Relaxed surfaces of La5Ir2O12 (C2/m)

Miller indices refer to the conventional cell with roughly a = 12.9 Å, b = 6.3 Å, c = 7.7 Å, beta = 107.1°. A slab's termination, or an adsorbate's site, needn't be the most stable one. Unless it was free, the lattice is the bulk crystal's, which may come from another functional.

A (11-2) slab with O2H added as an adsorbate (1 H, 12 Ir, 30 La and 74 O atoms, net moment 1 μB), relaxed in r2SCAN with the first 38 atoms held:
117
Lattice="12.5638 0 0 -0.2899 14.301 0 0 0 24.3097" pbc="T T F"
O 1.124 6.458 6.644
O 0.981 13.615 6.656
O 1.947 3.803 6.766
O 3.839 7.099 6.77
O 1.795 10.961 6.802
O 3.689 14.257 6.792
Ir 2.816 5.495 6.953
O 4.353 11.648 7.045
Ir 2.669 12.651 6.976
O 8.165 0.23 7.084
O 10.066 3.565 7.063
O 4.505 4.489 7.059
O 8.025 7.376 7.092
O 9.928 10.714 7.063
La 12.277 3.014 7.601
La 12.134 10.168 7.639
La 9.576 12.999 7.627
La 3.689 2.3 7.72
La 9.721 5.848 7.652
La 5.988 6.363 7.741
La 3.546 9.445 7.707
La 5.843 13.518 7.739
La 8.119 2.452 7.818
La 7.984 9.597 7.833
O 11.436 0.686 8.102
O 11.325 7.815 8.13
O 5.87 1.56 8.449
Ir 0.51 6.849 8.417
O 5.721 8.711 8.446
Ir 0.348 14.017 8.415
O 1.539 1.481 8.498
O 7.744 4.795 8.481
O 12.049 5.148 8.516
O 1.42 8.609 8.488
O 7.609 11.957 8.479
O 11.881 12.323 8.522
O 2.218 5.884 8.73
O 2.055 13.053 8.746
O 9.123 1.948 9.886
O 8.986 9.086 9.888
Ir 10.848 1 10.042
O 11.909 2.687 9.986
O 3.596 2.918 10.05
O 9.815 6.37 10.009
Ir 10.711 8.14 10.049
O 11.756 9.817 10.003
O 3.458 10.036 10.046
O 9.66 13.516 9.999
O 5.451 6.178 10.082
O 5.313 13.327 10.079
O 0.019 0.03 10.347
O -0.119 7.168 10.346
La 5.385 1.343 10.837
La 5.217 8.498 10.839
La 7.562 12.639 10.847
La 3.395 5.182 10.918
La 7.706 5.467 10.859
La 1.563 1.872 10.975
La 11.64 4.881 10.99
La 1.427 9.022 10.978
La 11.491 12.063 10.984
La 3.27 12.33 10.992
O 6.865 3.227 11.469
O 6.736 10.359 11.49
O 3.345 0.35 11.735
O 1.334 4.193 11.737
O 3.196 7.474 11.75
O 1.167 11.316 11.705
O 7.556 0.517 11.825
Ir 8.61 2.244 11.774
O 9.543 4.044 11.811
O 7.418 7.696 11.832
Ir 8.467 9.388 11.794
O 9.378 11.165 11.813
O 10.354 1.282 11.927
O 10.188 8.433 11.935
O 4.417 11.671 13.05
O 4.567 4.504 13.079
O 5.367 1.795 13.312
O 7.29 5.226 13.298
O 11.594 5.56 13.338
O 0.869 8.766 13.337
O 5.245 8.938 13.332
O 7.148 12.335 13.311
O 11.451 12.711 13.328
O 1.062 1.654 13.372
Ir 6.265 3.538 13.396
Ir 6.099 10.689 13.411
O 8.001 2.576 13.698
O 7.855 9.715 13.739
La 11.361 0.759 13.981
La 11.222 7.913 14.008
La 3.273 0.898 14.096
La 0.789 3.986 14.095
La 3.071 8.094 14.125
La 0.689 11.111 14.075
La 7.2 0.219 14.199
La 9.618 4.514 14.17
La 7.066 7.365 14.224
La 9.489 11.664 14.193
O 2.248 12.961 14.483
O 11.313 2.986 14.717
O 9.259 6.799 14.749
O 11.169 10.122 14.72
O 9.132 13.944 14.737
O 2.26 5.869 14.814
Ir 3.949 4.887 14.856
O 2.787 10.31 14.901
O 2.954 3.275 15.029
O 4.829 6.575 15.02
Ir 3.852 11.983 14.997
O 4.773 13.791 15.068
O 5.651 3.933 15.167
O 5.519 11.062 15.204
H 4.231 13.85 16.631
O 3.485 12.153 16.868
O 3.66 13.474 17.368

A (11-2) slab (12 Ir, 30 La and 72 O atoms), relaxed in RPBE:
114
Lattice="12.7303 0 0 -0.3633 14.4456 0 0 0 24.3979" pbc="T T F"
O 1.139 6.523 7.885
O 0.957 13.746 7.885
O 1.963 3.821 8.003
O 3.891 7.181 8.007
O 1.781 11.044 8.003
O 3.709 14.404 8.007
Ir 2.834 5.551 8.192
Ir 2.653 12.774 8.192
O 8.273 0.239 8.33
O 10.178 3.602 8.301
O 4.541 4.54 8.262
O 8.091 7.462 8.33
O 9.997 10.825 8.301
O 4.36 11.763 8.262
La 12.426 3.06 8.879
La 9.801 5.903 8.901
La 12.244 10.283 8.879
La 9.619 13.126 8.901
La 3.733 2.326 8.96
La 6.03 6.445 8.993
La 3.551 9.549 8.96
La 5.849 13.668 8.993
La 8.236 2.468 9.076
La 8.054 9.691 9.076
O 11.619 0.684 9.367
O 11.437 7.906 9.367
O 5.942 1.582 9.715
O 7.831 4.85 9.744
Ir 0.49 6.927 9.667
O 5.76 8.805 9.715
O 7.649 12.073 9.744
Ir 0.309 14.15 9.667
O 1.577 1.497 9.755
O 12.163 5.213 9.771
O 1.395 8.72 9.755
O 11.981 12.436 9.771
O 2.204 5.955 9.979
O 2.022 13.178 9.979
O 9.252 1.965 11.173
O 9.07 9.188 11.173
Ir 11.01 1.002 11.325
O 12.079 2.732 11.268
O 3.634 2.943 11.347
O 9.902 6.408 11.275
Ir 10.829 8.225 11.325
O 11.897 9.955 11.268
O 3.452 10.166 11.347
O 9.721 13.631 11.275
O 5.484 6.236 11.372
O 5.302 13.458 11.372
O 0.044 0.024 11.611
O -0.137 7.246 11.611
La 5.431 1.353 12.142
La 7.788 5.525 12.145
La 5.25 8.576 12.142
La 7.607 12.748 12.145
La 3.411 5.242 12.199
La 3.229 12.465 12.199
La 1.573 1.909 12.256
La 11.764 4.959 12.253
La 1.391 9.132 12.256
La 11.583 12.182 12.253
O 6.959 3.238 12.787
O 6.778 10.461 12.787
O 1.338 4.249 13.026
O 1.157 11.472 13.026
O 3.37 0.319 13.051
O 7.655 0.53 13.13
Ir 8.724 2.26 13.073
O 9.65 4.077 13.123
O 3.189 7.541 13.051
O 7.474 7.752 13.13
Ir 8.542 9.483 13.073
O 9.469 11.299 13.123
O 10.482 1.297 13.225
O 10.3 8.519 13.225
O 4.618 4.53 14.419
O 4.437 11.752 14.419
O 5.427 1.765 14.643
O 7.39 5.272 14.627
O 5.246 8.988 14.643
O 7.208 12.494 14.627
O 1.062 1.68 14.682
Ir 6.332 3.558 14.731
O 11.721 5.635 14.654
O 0.88 8.903 14.682
Ir 6.15 10.781 14.731
O 11.54 12.857 14.654
O 8.115 2.578 15.031
O 7.934 9.801 15.031
La 11.498 0.794 15.322
La 11.317 8.017 15.322
La 3.271 0.936 15.438
La 0.792 4.04 15.405
La 3.09 8.159 15.438
La 0.61 11.263 15.405
La 7.308 0.202 15.519
La 9.752 4.582 15.497
La 7.127 7.425 15.519
La 9.57 11.805 15.497
O 11.461 3.023 16.068
O 2.281 5.945 16.136
O 9.374 6.883 16.097
O 11.28 10.245 16.068
O 2.099 13.168 16.136
O 9.193 14.106 16.097
Ir 3.988 4.933 16.206
Ir 3.806 12.156 16.206
O 2.931 3.304 16.391
O 4.86 6.663 16.395
O 2.75 10.527 16.391
O 4.678 13.886 16.395
O 5.684 3.962 16.513
O 5.502 11.184 16.513

A (11-2) slab with N added as an adsorbate (12 Ir, 30 La, 1 N and 72 O atoms, net moment 1.9 μB), relaxed in RPBE with the first 74 atoms held:
115
Lattice="12.7303 0 0 -0.3633 14.4456 0 0 0 24.3979" pbc="T T F"
O 1.139 6.523 6.635
O 0.957 13.746 6.635
O 1.963 3.821 6.753
O 3.891 7.181 6.757
O 1.781 11.044 6.753
O 3.709 14.404 6.757
Ir 2.834 5.551 6.942
Ir 2.653 12.774 6.942
O 4.541 4.54 7.012
O 4.36 11.763 7.012
O 8.273 0.239 7.08
O 10.178 3.602 7.051
O 8.091 7.462 7.08
O 9.997 10.825 7.051
La 12.426 3.06 7.629
La 12.244 10.283 7.629
La 3.733 2.326 7.71
La 9.801 5.903 7.651
La 6.03 6.445 7.743
La 3.551 9.549 7.71
La 9.619 13.126 7.651
La 5.849 13.668 7.743
La 8.236 2.468 7.826
La 8.054 9.691 7.826
O 11.619 0.684 8.117
O 11.437 7.906 8.117
Ir 0.49 6.927 8.417
Ir 0.309 14.15 8.417
O 1.577 1.497 8.505
O 5.942 1.582 8.465
O 7.831 4.85 8.494
O 12.163 5.213 8.521
O 1.395 8.72 8.505
O 5.76 8.805 8.465
O 7.649 12.073 8.494
O 11.981 12.436 8.521
O 2.204 5.955 8.729
O 2.022 13.178 8.729
O 9.252 1.965 9.923
O 9.07 9.188 9.923
O 12.079 2.732 10.018
O 9.902 6.408 10.025
O 11.897 9.955 10.018
O 9.721 13.631 10.025
Ir 11.01 1.002 10.075
O 3.634 2.943 10.097
O 5.484 6.236 10.122
Ir 10.829 8.225 10.075
O 3.452 10.166 10.097
O 5.302 13.458 10.122
O 0.044 0.024 10.361
O -0.137 7.246 10.361
La 5.431 1.353 10.892
La 3.411 5.242 10.949
La 7.788 5.525 10.895
La 5.25 8.576 10.892
La 3.229 12.465 10.949
La 7.607 12.748 10.895
La 1.573 1.909 11.006
La 11.764 4.959 11.003
La 1.391 9.132 11.006
La 11.583 12.182 11.003
O 6.959 3.238 11.537
O 6.778 10.461 11.537
O 3.37 0.319 11.801
Ir 8.724 2.26 11.823
O 1.338 4.249 11.776
O 3.189 7.541 11.801
Ir 8.542 9.483 11.823
O 1.157 11.472 11.776
O 7.655 0.53 11.88
O 9.65 4.077 11.873
O 7.474 7.752 11.88
O 9.469 11.299 11.873
O 10.476 1.298 11.978
O 10.298 8.52 11.976
O 4.627 4.529 13.065
O 4.451 11.76 13.165
O 1.057 1.66 13.422
O 5.444 1.792 13.39
O 7.382 5.245 13.373
O 11.736 5.63 13.406
O 0.891 8.882 13.436
O 5.257 9.009 13.394
O 7.213 12.496 13.378
O 11.545 12.842 13.405
Ir 6.275 3.593 13.46
Ir 6.16 10.792 13.479
O 8.105 2.582 13.796
O 7.931 9.809 13.783
La 11.507 0.79 14.074
La 0.837 4.009 14.129
La 11.316 7.995 14.069
La 3.274 0.952 14.19
La 3.137 8.113 14.154
La 0.611 11.24 14.159
La 9.578 11.797 14.248
La 7.332 0.224 14.278
La 9.766 4.553 14.255
La 7.125 7.408 14.274
O 11.474 3.002 14.814
O 2.403 5.86 14.828
O 9.377 6.858 14.837
O 11.286 10.233 14.816
O 9.194 14.098 14.847
Ir 3.804 12.16 14.949
O 2.1 13.154 14.915
O 2.977 3.249 15.04
O 4.915 6.634 15.033
O 2.77 10.533 15.139
O 4.679 13.886 15.127
O 5.758 3.904 15.267
O 5.51 11.195 15.262
Ir 4.001 4.915 15.45
N 4.052 4.884 17.112

A (11-2) slab with N added as an adsorbate (12 Ir, 30 La, 1 N and 72 O atoms, net moment 1.7 μB), relaxed in RPBE with the first 74 atoms held:
115
Lattice="12.7303 0 0 -0.3633 14.4456 0 0 0 24.3979" pbc="T T F"
O 1.139 6.523 6.635
O 0.957 13.746 6.635
O 1.963 3.821 6.753
O 3.891 7.181 6.757
O 1.781 11.044 6.753
O 3.709 14.404 6.757
Ir 2.834 5.551 6.942
Ir 2.653 12.774 6.942
O 4.541 4.54 7.012
O 4.36 11.763 7.012
O 8.273 0.239 7.08
O 10.178 3.602 7.051
O 8.091 7.462 7.08
O 9.997 10.825 7.051
La 12.426 3.06 7.629
La 12.244 10.283 7.629
La 3.733 2.326 7.71
La 9.801 5.903 7.651
La 6.03 6.445 7.743
La 3.551 9.549 7.71
La 9.619 13.126 7.651
La 5.849 13.668 7.743
La 8.236 2.468 7.826
La 8.054 9.691 7.826
O 11.619 0.684 8.117
O 11.437 7.906 8.117
Ir 0.49 6.927 8.417
Ir 0.309 14.15 8.417
O 1.577 1.497 8.505
O 5.942 1.582 8.465
O 7.831 4.85 8.494
O 12.163 5.213 8.521
O 1.395 8.72 8.505
O 5.76 8.805 8.465
O 7.649 12.073 8.494
O 11.981 12.436 8.521
O 2.204 5.955 8.729
O 2.022 13.178 8.729
O 9.252 1.965 9.923
O 9.07 9.188 9.923
O 12.079 2.732 10.018
O 9.902 6.408 10.025
O 11.897 9.955 10.018
O 9.721 13.631 10.025
Ir 11.01 1.002 10.075
O 3.634 2.943 10.097
O 5.484 6.236 10.122
Ir 10.829 8.225 10.075
O 3.452 10.166 10.097
O 5.302 13.458 10.122
O 0.044 0.024 10.361
O -0.137 7.246 10.361
La 5.431 1.353 10.892
La 3.411 5.242 10.949
La 7.788 5.525 10.895
La 5.25 8.576 10.892
La 3.229 12.465 10.949
La 7.607 12.748 10.895
La 1.573 1.909 11.006
La 11.764 4.959 11.003
La 1.391 9.132 11.006
La 11.583 12.182 11.003
O 6.959 3.238 11.537
O 6.778 10.461 11.537
O 3.37 0.319 11.801
Ir 8.724 2.26 11.823
O 1.338 4.249 11.776
O 3.189 7.541 11.801
Ir 8.542 9.483 11.823
O 1.157 11.472 11.776
O 7.655 0.53 11.88
O 9.65 4.077 11.873
O 7.474 7.752 11.88
O 9.469 11.299 11.873
O 10.489 1.303 11.985
O 10.303 8.517 11.984
O 4.683 4.402 12.741
O 4.429 11.739 13.178
O 5.414 1.736 13.427
Ir 6.254 3.589 13.43
O 7.36 5.265 13.411
O 11.789 5.601 13.422
O 0.902 8.874 13.443
O 5.249 8.973 13.395
O 7.212 12.5 13.385
O 11.555 12.871 13.413
O 1.213 1.785 13.534
Ir 6.164 10.776 13.481
O 8.08 2.603 13.821
O 7.953 9.803 13.793
La 3.308 0.762 14.141
La 11.485 0.778 14.077
La 0.776 4.082 14.116
La 11.321 8.02 14.062
La 9.736 4.548 14.235
La 3.125 8.155 14.16
La 0.627 11.237 14.153
La 9.572 11.802 14.239
La 7.311 0.226 14.263
La 7.17 7.451 14.265
O 11.497 3.031 14.78
O 9.401 6.855 14.823
O 11.284 10.234 14.806
O 2.113 13.108 14.817
O 9.224 14.125 14.844
O 2.41 5.902 15
Ir 3.843 12.086 14.99
O 5.55 3.897 15.21
O 2.764 10.465 15.155
O 4.707 13.829 15.182
O 4.967 6.714 15.276
O 5.533 11.126 15.274
Ir 4.072 5.076 15.548
O 2.908 3.24 16.144
N 3.414 4.093 16.98

A (11-2) slab with N added as an adsorbate (12 Ir, 30 La, 1 N and 72 O atoms, net moment 1.5 μB), relaxed in RPBE with the first 74 atoms held:
115
Lattice="12.7303 0 0 -0.3633 14.4456 0 0 0 24.3979" pbc="T T F"
O 1.139 6.523 6.635
O 0.957 13.746 6.635
O 1.963 3.821 6.753
O 3.891 7.181 6.757
O 1.781 11.044 6.753
O 3.709 14.404 6.757
Ir 2.834 5.551 6.942
Ir 2.653 12.774 6.942
O 4.541 4.54 7.012
O 4.36 11.763 7.012
O 8.273 0.239 7.08
O 10.178 3.602 7.051
O 8.091 7.462 7.08
O 9.997 10.825 7.051
La 12.426 3.06 7.629
La 12.244 10.283 7.629
La 3.733 2.326 7.71
La 9.801 5.903 7.651
La 6.03 6.445 7.743
La 3.551 9.549 7.71
La 9.619 13.126 7.651
La 5.849 13.668 7.743
La 8.236 2.468 7.826
La 8.054 9.691 7.826
O 11.619 0.684 8.117
O 11.437 7.906 8.117
Ir 0.49 6.927 8.417
Ir 0.309 14.15 8.417
O 1.577 1.497 8.505
O 5.942 1.582 8.465
O 7.831 4.85 8.494
O 12.163 5.213 8.521
O 1.395 8.72 8.505
O 5.76 8.805 8.465
O 7.649 12.073 8.494
O 11.981 12.436 8.521
O 2.204 5.955 8.729
O 2.022 13.178 8.729
O 9.252 1.965 9.923
O 9.07 9.188 9.923
O 12.079 2.732 10.018
O 9.902 6.408 10.025
O 11.897 9.955 10.018
O 9.721 13.631 10.025
Ir 11.01 1.002 10.075
O 3.634 2.943 10.097
O 5.484 6.236 10.122
Ir 10.829 8.225 10.075
O 3.452 10.166 10.097
O 5.302 13.458 10.122
O 0.044 0.024 10.361
O -0.137 7.246 10.361
La 5.431 1.353 10.892
La 3.411 5.242 10.949
La 7.788 5.525 10.895
La 5.25 8.576 10.892
La 3.229 12.465 10.949
La 7.607 12.748 10.895
La 1.573 1.909 11.006
La 11.764 4.959 11.003
La 1.391 9.132 11.006
La 11.583 12.182 11.003
O 6.959 3.238 11.537
O 6.778 10.461 11.537
O 3.37 0.319 11.801
Ir 8.724 2.26 11.823
O 1.338 4.249 11.776
O 3.189 7.541 11.801
Ir 8.542 9.483 11.823
O 1.157 11.472 11.776
O 7.655 0.53 11.88
O 9.65 4.077 11.873
O 7.474 7.752 11.88
O 9.469 11.299 11.873
O 10.474 1.299 11.972
O 10.3 8.52 11.978
O 4.43 11.766 13.169
O 1.049 1.666 13.424
O 5.456 1.717 13.433
O 4.736 4.461 13.4
O 7.433 5.259 13.428
O 11.701 5.633 13.403
O 0.874 8.928 13.422
O 5.24 9.008 13.381
O 7.2 12.498 13.376
O 11.537 12.857 13.401
Ir 6.147 10.791 13.476
Ir 6.433 3.491 13.67
O 8.235 2.506 13.78
O 7.924 9.805 13.785
La 11.472 0.777 14.081
La 0.727 4.015 14.15
La 11.319 8.023 14.077
La 3.257 0.938 14.177
La 3.078 8.245 14.19
La 0.601 11.282 14.152
La 9.565 11.79 14.249
La 7.307 0.196 14.286
La 9.736 4.598 14.26
La 7.127 7.437 14.258
O 11.444 3.009 14.818
O 11.283 10.248 14.824
O 2.11 6.045 14.934
O 9.364 6.917 14.85
O 2.098 13.186 14.867
O 9.198 14.074 14.859
Ir 3.762 5.063 15.02
Ir 3.81 12.176 14.959
O 4.757 6.726 15.133
O 2.747 10.544 15.132
O 2.836 3.358 15.151
O 4.668 13.892 15.193
O 5.502 11.192 15.26
N 6.297 3.588 15.497
O 5.334 4.169 16.086

A (11-2) slab (16 Ir, 40 La and 96 O atoms), relaxed in r2SCAN:
152
Lattice="12.5638 0 0 -0.2899 14.301 0 0 0 27.5706" pbc="T T F"
O 1.115 6.456 7.916
O 0.97 13.607 7.916
O 1.934 3.803 8.032
O 3.832 7.099 8.024
O 1.789 10.954 8.032
O 3.687 14.249 8.024
Ir 2.811 5.495 8.214
Ir 2.666 12.646 8.213
O 8.186 0.228 8.332
O 10.081 3.569 8.303
O 4.498 4.493 8.285
O 8.041 7.378 8.332
O 9.936 10.719 8.303
O 4.353 11.643 8.284
La 3.684 2.296 8.943
La 12.279 3.015 8.879
La 9.732 5.85 8.895
La 3.539 9.446 8.943
La 12.134 10.166 8.879
La 9.587 13.001 8.895
La 5.993 6.361 8.973
La 5.848 13.512 8.973
La 8.129 2.452 9.059
La 7.984 9.603 9.059
O 11.456 0.672 9.413
O 11.311 7.823 9.413
O 1.547 1.463 9.745
O 5.876 1.563 9.662
O 7.767 4.809 9.729
Ir 0.509 6.844 9.692
O 1.402 8.614 9.745
O 5.731 8.713 9.662
O 7.622 11.959 9.729
Ir 0.364 13.994 9.692
O 12.041 5.15 9.796
O 11.896 12.301 9.796
O 2.216 5.882 9.989
O 2.071 13.032 9.989
O 9.143 1.949 11.111
O 8.998 9.1 11.111
Ir 10.877 0.983 11.336
O 11.909 2.683 11.259
O 3.602 2.896 11.275
O 5.471 6.186 11.31
O 9.815 6.365 11.267
Ir 10.732 8.134 11.336
O 11.764 9.834 11.259
O 3.457 10.047 11.275
O 5.326 13.337 11.31
O 9.67 13.516 11.267
O 0.056 0.003 11.625
O -0.089 7.154 11.625
La 5.359 1.347 12.054
La 7.712 5.508 12.094
La 5.214 8.498 12.054
La 7.567 12.658 12.094
La 1.56 1.882 12.203
La 11.641 4.895 12.245
La 3.415 5.171 12.196
La 1.415 9.033 12.203
La 11.496 12.046 12.246
La 3.27 12.321 12.196
O 6.86 3.251 12.684
O 6.715 10.401 12.684
O 3.331 0.315 12.931
O 3.186 7.466 12.931
O 7.569 0.586 13.014
Ir 8.612 2.26 12.976
O 9.518 4.009 13.036
O 1.337 4.19 12.958
O 7.424 7.736 13.014
Ir 8.467 9.411 12.976
O 9.373 11.16 13.036
O 1.192 11.341 12.958
O 10.337 1.288 13.218
O 10.193 8.438 13.218
O 4.549 4.539 14.353
O 4.404 11.69 14.353
O 5.369 1.818 14.534
O 5.224 8.968 14.534
O 0.986 1.637 14.612
Ir 6.275 3.567 14.595
O 7.318 5.242 14.557
O 11.556 5.512 14.639
O 0.841 8.788 14.612
Ir 6.13 10.717 14.595
O 7.173 12.392 14.557
O 11.411 12.662 14.639
O 8.027 2.576 14.887
O 7.882 9.727 14.887
La 3.246 0.932 15.325
La 3.101 8.082 15.325
La 11.471 0.656 15.375
La 0.763 3.945 15.367
La 11.327 7.807 15.375
La 0.618 11.095 15.367
La 7.174 0.319 15.477
La 9.528 4.48 15.517
La 7.029 7.47 15.477
La 9.383 11.631 15.517
O 2.267 5.824 15.945
O 2.122 12.974 15.945
Ir 4.01 4.844 16.235
Ir 3.865 11.994 16.235
O 11.285 2.931 16.296
O 2.977 3.144 16.311
O 4.927 6.612 16.304
O 9.271 6.792 16.261
O 11.14 10.081 16.296
O 2.832 10.294 16.311
O 4.782 13.763 16.304
O 9.126 13.942 16.261
O 5.744 3.878 16.459
O 5.599 11.028 16.459
O -0.038 7.096 17.582
O -0.183 14.246 17.581
O 2.846 0.677 17.774
O 7.119 1.019 17.841
O 0.776 4.364 17.826
O 2.701 7.827 17.775
O 6.974 8.169 17.841
O 0.631 11.515 17.826
O 9.011 4.264 17.908
Ir 1.669 6.134 17.879
O 8.866 11.415 17.908
Ir 1.524 13.284 17.879
O 3.431 5.155 18.158
O 3.286 12.306 18.158
La 6.758 3.375 18.511
La 6.613 10.525 18.511
La 11.202 3.531 18.627
La 8.749 6.616 18.598
La 11.057 10.682 18.627
La 8.604 13.767 18.598
La 2.608 2.812 18.691
La 5.01 7.128 18.675
La 2.463 9.962 18.691
La 4.865 14.278 18.675
O 6.701 5.599 19.238
O 6.556 12.75 19.238
O 10.389 1.335 19.286
O 4.805 2.258 19.268
O 10.244 8.485 19.286
O 4.66 9.409 19.268
Ir 12.076 0.332 19.357
Ir 11.931 7.482 19.357
O 0.389 2.024 19.538
O 10.91 5.879 19.547
O 0.244 9.174 19.539
O 10.765 13.03 19.547
O 1.063 6.522 19.655
O 0.918 13.672 19.655

A (310) slab (12 Ir, 30 La and 72 O atoms), relaxed in r2SCAN:
114
Lattice="11.3154 0 0 2.5698 15.123 0 0 0 25.935" pbc="T T F"
O 7.432 1.97 7.203
O 8.717 9.53 7.203
O 10.709 2.074 8.845
Ir 6.855 2.354 8.755
O 3.221 3.332 8.832
O 11.368 5.874 8.761
O 11.993 9.635 8.845
Ir 8.14 9.915 8.755
O 4.505 10.893 8.832
O 12.652 13.435 8.76
O 4.072 7.067 8.994
O 5.357 14.629 8.994
La 1.583 1.588 9.337
La 2.284 5.541 9.325
La 2.867 9.15 9.337
La 3.569 13.102 9.325
O 5.286 1.591 9.454
O 5.924 3.993 9.519
O 6.571 9.152 9.454
O 7.208 11.554 9.519
La 9.391 0.321 9.712
La 10.096 4.197 9.723
La 6.203 6.539 9.698
La 10.676 7.882 9.712
La 11.381 11.759 9.723
La 7.488 14.101 9.698
O 8.131 2.664 10.081
O 9.415 10.226 10.08
O 8.565 6.316 10.17
O 9.85 13.878 10.169
Ir 4.388 3.111 10.377
Ir 5.672 10.673 10.377
O 0.968 3.781 10.514
O 2.253 11.343 10.514
O 1.579 7.497 10.615
O 2.864 15.058 10.615
O 2.954 2.078 11.327
O 3.432 4.636 11.349
O 4.238 9.64 11.327
O 4.717 12.197 11.348
O 6.11 6.699 11.958
O 7.395 14.261 11.958
O 9 0.454 12.118
O 5.476 2.887 12.068
O 9.55 4.182 12.116
O 10.284 8.016 12.118
O 6.76 10.449 12.068
O 10.834 11.743 12.116
Ir 1.915 3.578 12.199
Ir 3.2 11.139 12.199
La 7.77 2.516 12.607
La 8.484 6.406 12.58
La 9.055 10.078 12.607
La 9.768 13.968 12.579
O 0.453 2.515 12.944
O 1.738 10.077 12.944
La 0 0 12.967
O 12.147 5.046 12.991
La 1.285 7.561 12.967
O 13.432 12.608 12.991
La 4.83 5.045 13.328
La 6.115 12.607 13.328
La 4.117 1.155 13.356
La 5.402 8.717 13.355
Ir 10.686 3.984 13.736
Ir 11.97 11.545 13.736
O 3.051 3.38 13.819
O 3.601 7.107 13.817
O 4.336 10.941 13.819
O 4.886 14.669 13.817
O 7.125 4.674 13.867
O 8.41 12.236 13.867
O 6.49 0.862 13.977
O 7.775 8.424 13.977
O 9.169 2.926 14.587
O 9.647 5.483 14.608
O 10.453 10.487 14.586
O 10.931 13.044 14.608
O 11.021 0.065 15.32
O 12.306 7.626 15.32
O 11.632 3.78 15.421
O 12.917 11.342 15.421
Ir 8.213 4.45 15.558
Ir 9.497 12.012 15.558
O 4.035 1.245 15.766
O 5.32 8.807 15.765
O 4.47 4.897 15.855
O 5.754 12.459 15.854
La 6.398 1.022 16.237
La 2.504 3.364 16.212
La 3.21 7.241 16.223
La 7.683 8.584 16.237
La 3.789 10.926 16.212
La 4.494 14.802 16.223
O 6.677 3.569 16.416
O 7.961 11.13 16.416
O 7.315 5.971 16.481
O 8.599 13.532 16.481
La 10.317 2.021 16.61
La 11.018 5.973 16.597
La 11.601 9.582 16.61
La 12.302 13.535 16.597
O 8.528 0.494 16.941
O 9.813 8.056 16.941
O 9.38 4.23 17.103
O 1.892 5.488 17.09
O 10.664 11.791 17.102
O 3.176 13.049 17.09
O 1.233 1.688 17.175
Ir 5.745 5.207 17.18
O 2.517 9.249 17.174
Ir 7.03 12.769 17.18
O 5.169 5.593 18.732
O 6.453 13.153 18.732
